Relaxed structures: P6/mmm HfB2(10-11) on P-6m2 MoP(10-11)

2 cells of HfB2(10-11) on 2 of MoP(10-11), with [11-2-3] along [11-2-3]; the film is strained by +2.7% and −3.6% in the plane and +0.3% along its normal. The learned potential PET-MAD placed the film on the substrate, for up to three pairs of terminations. DFT then relaxed up to 6 Å on each side of the interface, with the rest of the substrate held and the rest of the film rigid, and the same atoms of each slab alone.

The interface (24 B, 12 Hf, 12 Mo and 12 P atoms), relaxed in r2SCAN+rVV10:
60
Lattice="-1.6146 4.2347 0 -4.8438 -4.2347 0 0 0 38.4" pbc="T T F"
P -4.846 -3.061 7.279
P -3.232 1.174 7.279
Mo -4.846 -0.617 7.789
Mo -1.617 -0.617 7.789
P -3.232 -1.264 9.419
P -1.618 2.971 9.419
Mo -4.846 -3.096 9.78
Mo -3.231 1.138 9.78
P -4.847 0.536 11.511
P -1.617 0.536 11.511
Mo -3.23 -1.276 11.869
Mo -1.616 2.959 11.869
P -4.836 -1.868 13.621
P -3.234 2.389 13.626
Mo -4.82 0.557 13.943
Mo -1.637 0.567 13.958
P -1.603 4.177 15.604
P -3.236 -0.031 15.747
Mo -4.798 -1.849 16.061
Mo -3.279 2.373 16.068
P -1.599 1.773 17.843
Mo -1.685 4.138 17.933
P -3.244 -2.536 18.137
Mo -3.124 -0.06 18.211
B -1.213 0.54 19.917
B -3.705 -1.558 19.965
Hf -2.829 2.358 20.191
Hf -5.255 0.222 20.341
B -2.808 -0.11 20.616
B -5.249 -2.21 20.671
B -3.532 0.722 22.044
B -1.133 2.836 22.061
Hf -3.525 -1.717 22.417
Hf -1.104 0.396 22.407
B -2.705 2.195 22.75
B -5.125 0.069 22.785
B -4.233 -3.346 24.193
B -1.808 -1.232 24.191
Hf -3.408 0.566 24.545
Hf -5.831 -1.554 24.558
B -3.393 -1.873 24.907
B -0.972 0.244 24.907
B -4.102 -1.073 26.333
B -1.68 1.044 26.333
Hf -4.084 -3.515 26.677
Hf -1.662 -1.398 26.677
B -5.683 -1.721 27.034
B -3.261 0.396 27.034
B -3.971 1.202 28.482
B -1.549 3.319 28.482
Hf -3.96 -1.233 28.785
Hf -1.538 0.884 28.785
B -5.563 0.567 29.172
B -3.141 2.685 29.172
B -4.682 -2.844 30.676
B -2.26 -0.726 30.676
Hf -3.854 1.063 30.932
Hf -1.432 3.181 30.932
B -3.877 -1.332 31.19
B -1.455 0.785 31.19

The strained slab of P6/mmm HfB2(10-11) alone (24 B and 12 Hf atoms), relaxed in r2SCAN+rVV10:
36
Lattice="-1.6146 4.2347 0 -4.8438 -4.2347 0 0 0 25.6" pbc="T T F"
B -3.561 -1.657 7.216
B -1.139 0.46 7.216
Hf -5.221 0.204 7.445
Hf -2.799 2.322 7.445
B -5.183 -2.262 7.751
B -2.761 -0.144 7.75
B -3.505 0.693 9.211
B -1.083 2.811 9.211
Hf -3.489 -1.744 9.626
Hf -1.067 0.374 9.626
B -5.094 0.056 9.925
B -2.672 2.174 9.925
B -4.194 -3.371 11.378
B -1.772 -1.253 11.378
Hf -5.797 -1.572 11.732
Hf -3.375 0.545 11.732
B -3.36 -1.895 12.09
B -0.938 0.222 12.09
B -4.069 -1.095 13.516
B -1.647 1.022 13.516
Hf -4.051 -3.537 13.86
Hf -1.629 -1.42 13.86
B -5.649 -1.743 14.216
B -3.227 0.374 14.216
B -3.937 1.18 15.664
B -1.515 3.297 15.664
Hf -3.927 -1.255 15.967
Hf -1.505 0.863 15.967
B -5.53 0.546 16.355
B -3.108 2.663 16.355
B -4.648 -2.865 17.859
B -2.227 -0.748 17.859
Hf -3.821 1.042 18.115
Hf -1.399 3.159 18.115
B -3.844 -1.354 18.373
B -1.422 0.763 18.373
